Relaxed surfaces of InGeTe3 (P-31m)

Miller indices refer to the conventional cell with roughly a = 7.2 Å, c = 7.7 Å. A slab's termination, or an adsorbate's site, needn't be the most stable one. Unless it was free, the lattice is the bulk crystal's, which may come from another functional.

A (0001) slab (4 Ge, 4 In and 12 Te atoms), relaxed in r2SCAN+rVV10:
20
Lattice="7.1452 0 0 -3.5726 6.1879 0 0 0 25.3627" pbc="T T F"
Te 4.666 0 7.171
Te 1.239 2.147 7.171
Te -2.333 4.041 7.171
Ge 0 0 7.87
In 3.573 2.063 9.073
In 0 4.125 9.073
Ge 0 0 10.276
Te 2.478 0 10.977
Te -1.239 2.146 10.977
Te 2.333 4.042 10.977
Te 4.667 0 14.385
Te 1.239 2.146 14.385
Te -2.333 4.042 14.385
Ge 0 0 15.086
In 3.573 2.063 16.29
In 0 4.125 16.29
Ge 0 0 17.493
Te 2.479 0 18.191
Te -1.239 2.147 18.191
Te 2.333 4.041 18.191

A (10-13) slab (10 Ge, 10 In and 30 Te atoms), relaxed in r2SCAN+rVV10:
50
Lattice="7.1452 0 0 3.5726 19.9166 0 0 0 28.4106" pbc="T T F"
Te 8.69 18.329 7.358
Te 4.934 16.011 7.83
Ge 7.359 16.489 8.585
Te 8.511 14.167 8.752
In 3.643 18.168 9.238
Te 4.888 12.268 9.392
Te 8.29 10.32 10.186
In 3.648 14.747 10.469
Te 5.734 19.525 10.579
Ge 3.626 10.543 10.843
Ge 7.06 17.323 10.822
Te 4.854 8.287 10.976
In 7.195 12.929 11.199
Te 1.254 6.548 11.665
Te 9.489 17.423 11.693
Te 5.878 15.477 12.209
Te 4.662 4.541 12.432
In 7.172 9.08 12.715
Te 9.521 13.675 12.955
Ge 7.143 4.797 13.083
Ge 3.605 11.414 13.087
Te 1.221 2.535 13.201
In 3.597 7.144 13.461
Te 6.088 11.701 13.712
Te 4.774 0.792 13.888
Te 2.372 9.664 14.523
Te 4.63 18.671 14.698
In 3.548 3.311 14.949
Te 5.924 7.92 15.209
Ge 7.147 5.659 15.328
Ge 7.113 18.958 15.323
Te 8.342 16.697 15.455
In 7.119 1.376 15.696
Te 2.483 5.914 15.978
Te 4.84 14.895 16.201
Te 5.891 3.907 16.746
Te 8.374 12.949 16.717
In 3.523 17.443 17.212
Te 2.291 2.168 17.434
Ge 3.657 13.049 17.589
Ge 7.092 19.829 17.568
Te 4.984 10.847 17.831
In 7.07 15.625 17.941
Te 6 0.135 18.224
Te 5.83 18.104 19.019
In 7.075 12.204 19.173
Te 9.352 16.205 19.659
Ge 3.359 13.883 19.826
Te 5.784 14.361 20.581
Te 9.172 12.043 21.052

A (10-12) slab (8 Ge, 8 In and 24 Te atoms), relaxed in r2SCAN+rVV10:
40
Lattice="7.1452 0 0 0 14.3255 0 0 0 29.141" pbc="T T F"
Te 5.105 13.772 7.3
Te 1.346 11.562 8.141
Ge 3.771 12.156 8.807
In 0.057 13.916 9.182
Te 4.921 9.89 9.341
Te 2.151 1.148 10.287
Te 1.289 8.12 10.276
Ge 3.475 13.338 10.883
In 0.053 10.738 10.951
Te 4.692 6.324 11.359
Te 5.904 13.577 11.727
In 3.6 9.06 11.947
Ge 0.025 6.649 11.984
Te 1.247 4.437 12.452
Te 2.292 11.734 12.546
Te 4.798 2.843 13.394
Te 5.924 10.072 13.573
In 3.568 5.502 14.045
Ge 0.008 7.861 14.064
Te 1.079 0.944 14.515
Te 2.494 8.246 14.626
Ge 3.565 1.329 15.077
In 0.005 3.688 15.096
Te 4.794 13.443 15.568
Te 5.919 6.347 15.747
Te 1.281 11.782 16.595
Te 2.326 4.753 16.689
In 7.118 0.13 17.194
Ge 3.548 2.541 17.157
Te 4.814 9.939 17.414
Te 6.026 2.866 17.782
In 3.52 12.778 18.19
Ge 0.098 10.178 18.258
Te 2.284 1.071 18.865
Te 1.422 8.043 18.854
Te 5.797 13.626 19.8
In 3.516 9.6 19.959
Ge 6.947 11.36 20.334
Te 2.227 11.954 21
Te 5.612 9.744 21.841
